Relaxed structures from a DFT study of BMe3 adsorbed on amorphous SiO2 with 4.1 OH per nm²

They can include metastable forms and reference structures, such as a clean host or a free molecule. Learned potentials proposed many of the starting structures, and made any amorphous part.

A slab (BC3H21O60Si29), relaxed in r2SCAN+rVV10 with the first 34 atoms held:
114
Lattice="12.0481 0 0 -0.1842 12.0409 0 0 0 32" pbc="T T F"
H 6.495 8.504 5
H 1.397 2.37 5.221
H 5.891 4.253 5.189
H 11.44 11.547 5.236
O 0.269 11.591 5.618
O 0.771 2.226 5.933
O 8.161 3.645 6.092
H 10.633 4.226 6.212
Si 6.606 3.958 6.436
Si 6.571 8.685 6.449
Si 0.771 0.764 6.654
O 7.192 10.182 6.744
H 2.94 4.14 6.884
Si 9.444 3.98 7.027
O 5.941 2.668 7.147
O 7.549 7.546 7.092
O 5.076 8.57 7.086
O 2.237 0.405 7.21
O 6.488 5.182 7.481
O 9.145 0.083 7.704
O 11.695 0.874 7.784
O 9.067 5.368 7.81
O 3.884 10.753 7.875
O 9.703 2.679 7.951
Si 7.654 6.183 7.968
Si 7.948 10.878 8
Si 3.326 0.06 8.346
Si 10.2 1.178 8.301
Si 4.285 9.267 8.312
O 8.806 9.659 8.647
O 2.967 8.441 8.835
O 6.863 11.426 9.101
O 5.329 9.28 9.562
O 2.308 11.819 9.685
Si 3.021 4.299 8.329
O 3.018 5.895 8.458
O 4.471 1.165 8.66
Si 5.368 2.514 8.671
O 4.388 3.748 8.989
O 1.809 3.606 9.154
O 7.318 6.417 9.535
Si 2.848 7.02 9.572
O 6.528 2.615 9.817
O 10.356 1.101 9.901
Si 9.195 9.467 10.214
O 1.405 6.778 10.28
O 11.725 3.298 10.535
O 10.679 9.994 10.498
O 4.13 7.031 10.58
Si 1.293 3.318 10.664
O 8.999 7.954 10.712
Si 7.11 11.49 10.704
O 9.042 3.181 10.78
Si 10.458 2.373 10.909
Si 4.96 8.402 10.912
O 7.979 0.856 11.036
Si 7.613 2.427 11.015
Si 7.652 7.078 10.966
Si 2.007 0.285 11.138
O 8.176 10.354 11.104
O 1.935 1.917 11.201
O 0.331 11.787 11.363
O 6.406 7.996 11.489
O 1.692 4.572 11.653
O 5.869 11.33 11.728
Si 1.175 6.123 11.753
Si 11.427 10.577 11.804
O 3.971 9.262 11.85
O 7.931 6.046 12.17
O 2.762 11.624 12.262
O 10.755 1.838 12.394
O 11.717 6.142 12.37
O 0.237 9.321 12.351
O 7.138 2.739 12.53
H 4.282 5.391 12.71
O 1.965 7.186 12.71
O 10.372 11.226 12.878
H 4.22 2.332 12.998
Si 3.375 10.286 12.955
Si 1.176 8.467 13.362
H 8.014 10.347 13.434
Si 5.972 11.259 13.379
Si 10.346 0.711 13.469
H 5.527 4.675 13.696
C 4.521 5.102 13.745
Si 8.234 6.462 13.727
O 9.694 7.203 13.733
O 8.802 0.973 13.839
O 7.144 10.221 13.833
Si 7.417 1.847 13.89
H 2.748 1.934 13.923
C 3.656 2.54 13.91
Si 11.187 6.63 13.85
O 2.286 9.509 13.883
O 4.58 10.684 13.937
O 6.297 0.69 13.981
H 7.031 8.339 14.138
B 3.442 4.061 14.186
H 4.545 6.029 14.32
O 7.111 7.401 14.374
O 0.15 7.784 14.421
O 8.361 5.109 14.624
O 11.338 0.946 14.726
H 4.293 2.169 14.727
H 1.31 3.85 14.742
H 9.265 4.951 14.945
O 11.086 5.378 14.886
H 1.908 5.557 14.901
C 2.159 4.497 14.993
H 7.545 3.703 15.074
H 11.894 4.913 15.133
O 7.295 2.765 15.188
H 11.289 0.357 15.48
H 2.374 4.321 16.055

A slab (BC3H21O60Si29), relaxed in r2SCAN+rVV10 with the first 34 atoms held:
114
Lattice="12.0481 0 0 -0.1842 12.0409 0 0 0 32" pbc="T T F"
H 6.495 8.504 5
H 1.397 2.37 5.221
H 5.891 4.253 5.189
H 11.44 11.547 5.236
O 0.269 11.591 5.618
O 0.771 2.226 5.933
O 8.161 3.645 6.092
H 10.633 4.226 6.212
Si 6.606 3.958 6.436
Si 6.571 8.685 6.449
Si 0.771 0.764 6.654
O 7.192 10.182 6.744
H 2.94 4.14 6.884
Si 9.444 3.98 7.027
O 5.941 2.668 7.147
O 7.549 7.546 7.092
O 5.076 8.57 7.086
O 2.237 0.405 7.21
O 6.488 5.182 7.481
O 9.145 0.083 7.704
O 11.695 0.874 7.784
O 9.067 5.368 7.81
O 3.884 10.753 7.875
O 9.703 2.679 7.951
Si 7.654 6.183 7.968
Si 7.948 10.878 8
Si 3.326 0.06 8.346
Si 10.2 1.178 8.301
Si 4.285 9.267 8.312
O 8.806 9.659 8.647
O 2.967 8.441 8.835
O 6.863 11.426 9.101
O 5.329 9.28 9.562
O 2.308 11.819 9.685
Si 3.018 4.298 8.33
O 3.016 5.895 8.461
O 4.471 1.164 8.66
Si 5.368 2.514 8.67
O 4.386 3.747 8.99
O 1.807 3.605 9.156
O 7.318 6.417 9.535
Si 2.846 7.021 9.574
O 6.531 2.615 9.813
O 10.353 1.097 9.902
Si 9.198 9.467 10.213
O 1.403 6.78 10.282
O 11.726 3.287 10.546
O 10.685 9.99 10.491
O 4.128 7.032 10.582
Si 1.294 3.317 10.667
O 8.999 7.954 10.712
Si 7.111 11.488 10.704
O 9.044 3.176 10.786
Si 10.457 2.362 10.917
Si 4.959 8.404 10.913
O 7.972 0.856 11.046
Si 7.612 2.429 11.014
Si 7.651 7.08 10.965
Si 2.011 0.285 11.139
O 8.181 10.356 11.102
O 1.942 1.918 11.205
O 0.335 11.787 11.362
O 6.405 7.999 11.489
O 1.689 4.574 11.654
O 5.869 11.322 11.727
Si 1.171 6.126 11.755
Si 11.43 10.577 11.798
O 3.97 9.263 11.85
O 7.927 6.048 12.171
O 0.239 9.322 12.347
O 2.767 11.627 12.263
O 10.749 1.822 12.402
O 11.713 6.142 12.373
O 7.129 2.751 12.525
O 1.962 7.186 12.714
H 4.237 5.487 12.795
O 10.369 11.226 12.861
H 4.205 2.337 13.015
Si 3.377 10.287 12.957
Si 1.176 8.472 13.364
Si 5.973 11.26 13.378
Si 10.332 0.69 13.479
H 8.026 10.363 13.468
H 5.522 4.67 13.65
Si 8.228 6.472 13.725
O 9.69 7.207 13.73
C 4.53 5.108 13.785
O 7.147 10.229 13.841
O 8.799 1.005 13.856
Si 7.403 1.861 13.886
C 3.655 2.544 13.937
Si 11.184 6.639 13.851
O 2.289 9.51 13.883
O 4.583 10.683 13.937
O 6.292 0.696 13.97
H 2.749 1.934 13.962
H 7.034 8.354 14.141
B 3.445 4.066 14.208
H 4.601 5.988 14.428
O 7.107 7.414 14.37
O 0.148 7.788 14.422
H 1.288 3.925 14.604
O 8.352 5.12 14.627
H 4.306 2.177 14.742
O 11.292 0.757 14.779
O 11.09 5.389 14.896
C 2.14 4.505 14.979
H 9.25 4.976 14.968
H 1.937 5.579 14.96
H 7.519 3.72 15.066
O 7.276 2.78 15.184
H 11.919 4.992 15.187
H 11.042 1.333 15.502
H 2.267 4.217 16.031

A slab (BC3H21O60Si29), relaxed in r2SCAN+rVV10 with the first 34 atoms held:
114
Lattice="12.0481 0 0 -0.1842 12.0409 0 0 0 32" pbc="T T F"
H 6.495 8.504 5
H 1.397 2.37 5.221
H 5.891 4.253 5.189
H 11.44 11.547 5.236
O 0.269 11.591 5.618
O 0.771 2.226 5.933
O 8.161 3.645 6.092
H 10.633 4.226 6.212
Si 6.606 3.958 6.436
Si 6.571 8.685 6.449
Si 0.771 0.764 6.654
O 7.192 10.182 6.744
H 2.94 4.14 6.884
Si 9.444 3.98 7.027
O 5.941 2.668 7.147
O 7.549 7.546 7.092
O 5.076 8.57 7.086
O 2.237 0.405 7.21
O 6.488 5.182 7.481
O 9.145 0.083 7.704
O 11.695 0.874 7.784
O 9.067 5.368 7.81
O 3.884 10.753 7.875
O 9.703 2.679 7.951
Si 7.654 6.183 7.968
Si 7.948 10.878 8
Si 3.326 0.06 8.346
Si 10.2 1.178 8.301
Si 4.285 9.267 8.312
O 8.806 9.659 8.647
O 2.967 8.441 8.835
O 6.863 11.426 9.101
O 5.329 9.28 9.562
O 2.308 11.819 9.685
Si 3.013 4.292 8.331
O 2.984 5.886 8.476
O 4.469 1.167 8.661
Si 5.367 2.517 8.671
O 4.388 3.753 8.986
O 1.811 3.567 9.146
O 7.318 6.419 9.534
Si 2.84 7.025 9.581
O 6.527 2.621 9.816
O 10.354 1.093 9.901
Si 9.199 9.468 10.213
O 1.397 6.812 10.297
O 11.727 3.279 10.541
O 10.687 9.989 10.493
O 4.13 7.028 10.578
Si 1.295 3.308 10.66
O 8.999 7.955 10.712
Si 7.113 11.489 10.703
O 9.045 3.178 10.777
Si 10.455 2.361 10.912
Si 4.958 8.4 10.91
O 7.975 0.858 11.029
Si 7.613 2.43 11.012
Si 7.652 7.08 10.964
Si 2.015 0.281 11.143
O 8.184 10.359 11.103
O 1.94 1.915 11.228
O 0.342 11.776 11.373
O 6.406 7.998 11.488
O 1.682 4.58 11.623
O 5.873 11.323 11.729
Si 1.168 6.126 11.756
O 3.962 9.257 11.844
Si 11.437 10.562 11.803
O 7.931 6.044 12.165
O 0.245 9.302 12.343
O 2.778 11.629 12.267
O 10.742 1.824 12.4
O 11.709 6.14 12.373
O 7.148 2.74 12.529
O 1.964 7.16 12.739
O 10.38 11.206 12.877
Si 3.376 10.278 12.956
H 4.345 2.356 13.1
H 3.8 4.055 13.154
Si 1.176 8.454 13.37
Si 5.971 11.26 13.38
Si 10.327 0.687 13.464
H 8.021 10.363 13.454
C 3.98 3.157 13.747
Si 8.226 6.458 13.725
O 9.681 7.212 13.738
O 8.774 0.924 13.814
O 7.149 10.235 13.846
Si 7.41 1.836 13.881
Si 11.173 6.63 13.852
O 2.283 9.506 13.882
O 4.588 10.662 13.935
O 6.262 0.703 13.971
H 0.888 3.404 14.066
H 7.009 8.322 14.143
H 4.823 3.375 14.421
O 7.086 7.382 14.364
O 0.136 7.785 14.425
O 8.36 5.106 14.621
O 11.297 0.936 14.737
B 2.806 2.695 14.665
H 1.845 4.706 14.803
H 2.018 0.689 14.851
C 1.572 3.65 14.893
H 9.272 4.955 14.928
O 11.063 5.375 14.88
H 11.819 4.784 15
H 7.58 3.69 15.061
H 3.744 0.732 15.245
O 7.341 2.749 15.186
C 2.807 1.282 15.337
H 11.223 0.367 15.505
H 1.038 3.463 15.83
H 2.517 1.324 16.391

A slab (BC3H21O60Si29), relaxed in r2SCAN+rVV10 with the first 34 atoms held:
114
Lattice="12.0481 0 0 -0.1842 12.0409 0 0 0 32" pbc="T T F"
H 6.495 8.504 5
H 1.397 2.37 5.221
H 5.891 4.253 5.189
H 11.44 11.547 5.236
O 0.269 11.591 5.618
O 0.771 2.226 5.933
O 8.161 3.645 6.092
H 10.633 4.226 6.212
Si 6.606 3.958 6.436
Si 6.571 8.685 6.449
Si 0.771 0.764 6.654
O 7.192 10.182 6.744
H 2.94 4.14 6.884
Si 9.444 3.98 7.027
O 5.941 2.668 7.147
O 7.549 7.546 7.092
O 5.076 8.57 7.086
O 2.237 0.405 7.21
O 6.488 5.182 7.481
O 9.145 0.083 7.704
O 11.695 0.874 7.784
O 9.067 5.368 7.81
O 3.884 10.753 7.875
O 9.703 2.679 7.951
Si 7.654 6.183 7.968
Si 7.948 10.878 8
Si 3.326 0.06 8.346
Si 10.2 1.178 8.301
Si 4.285 9.267 8.312
O 8.806 9.659 8.647
O 2.967 8.441 8.835
O 6.863 11.426 9.101
O 5.329 9.28 9.562
O 2.308 11.819 9.685
Si 3.015 4.291 8.329
O 3.002 5.888 8.461
O 4.47 1.166 8.66
Si 5.367 2.516 8.67
O 4.386 3.749 8.988
O 1.809 3.579 9.149
O 7.321 6.417 9.536
Si 2.848 7.02 9.57
O 6.529 2.624 9.811
O 10.354 1.093 9.902
Si 9.197 9.472 10.215
O 1.405 6.792 10.28
O 11.73 3.276 10.547
O 10.684 9.991 10.503
O 4.134 7.027 10.572
Si 1.298 3.304 10.663
O 8.999 7.958 10.713
Si 7.108 11.491 10.704
O 9.045 3.18 10.773
Si 10.453 2.362 10.913
Si 4.961 8.4 10.909
O 7.967 0.862 11.032
Si 7.611 2.435 11.01
Si 7.655 7.08 10.966
Si 2.014 0.277 11.144
O 8.18 10.361 11.103
O 1.945 1.91 11.221
O 0.344 11.766 11.384
O 6.405 7.992 11.491
O 1.696 4.569 11.632
Si 1.182 6.116 11.743
O 5.866 11.323 11.727
O 3.966 9.251 11.849
Si 11.429 10.561 11.818
O 7.942 6.05 12.172
O 2.779 11.625 12.266
O 10.729 1.824 12.402
O 11.724 6.133 12.357
O 0.221 9.292 12.369
O 7.141 2.756 12.523
H 4.528 5.541 12.693
O 1.976 7.164 12.716
O 10.37 11.213 12.886
Si 3.375 10.276 12.956
H 4.229 3.882 13.236
Si 1.18 8.444 13.371
Si 5.957 11.278 13.379
Si 10.309 0.694 13.471
H 8.021 10.421 13.485
C 4.492 4.887 13.573
Si 8.25 6.466 13.727
O 9.717 7.186 13.744
O 8.75 0.928 13.809
Si 11.205 6.597 13.847
Si 7.391 1.849 13.875
H 5.523 4.863 13.945
O 2.278 9.506 13.877
O 7.143 10.267 13.856
O 4.58 10.668 13.939
O 6.229 0.73 13.952
H 7.06 8.36 14.132
H 1.748 4.228 14.322
O 7.137 7.422 14.367
O 0.17 7.742 14.434
O 8.351 5.119 14.634
B 3.547 5.504 14.66
H 4.502 7.533 14.715
O 11.266 0.946 14.752
O 11.098 5.316 14.847
H 9.257 4.936 14.937
H 7.56 3.698 15.065
H 11.892 4.815 15.062
O 7.323 2.757 15.184
C 2.295 4.683 15.157
C 3.919 6.86 15.345
H 11.169 0.392 15.527
H 2.673 3.825 15.729
H 1.628 5.243 15.818
H 3.075 7.4 15.781
H 4.586 6.611 16.184

The free adsorbate (BC3H9), relaxed in r2SCAN+rVV10:
13
BC3H9
B -0.018 0.001 -0.017
C -1.314 0.485 0.72
H -1.158 0.278 1.789
H -2.208 -0.08 0.447
H -1.518 1.553 0.639
C 1.063 1.043 -0.463
H 1.14 1.908 0.201
H 2.058 0.631 -0.643
H 0.715 1.448 -1.425
C 0.226 -1.525 -0.279
H 0.971 -1.865 0.454
H 0.69 -1.712 -1.252
H -0.649 -2.167 -0.171
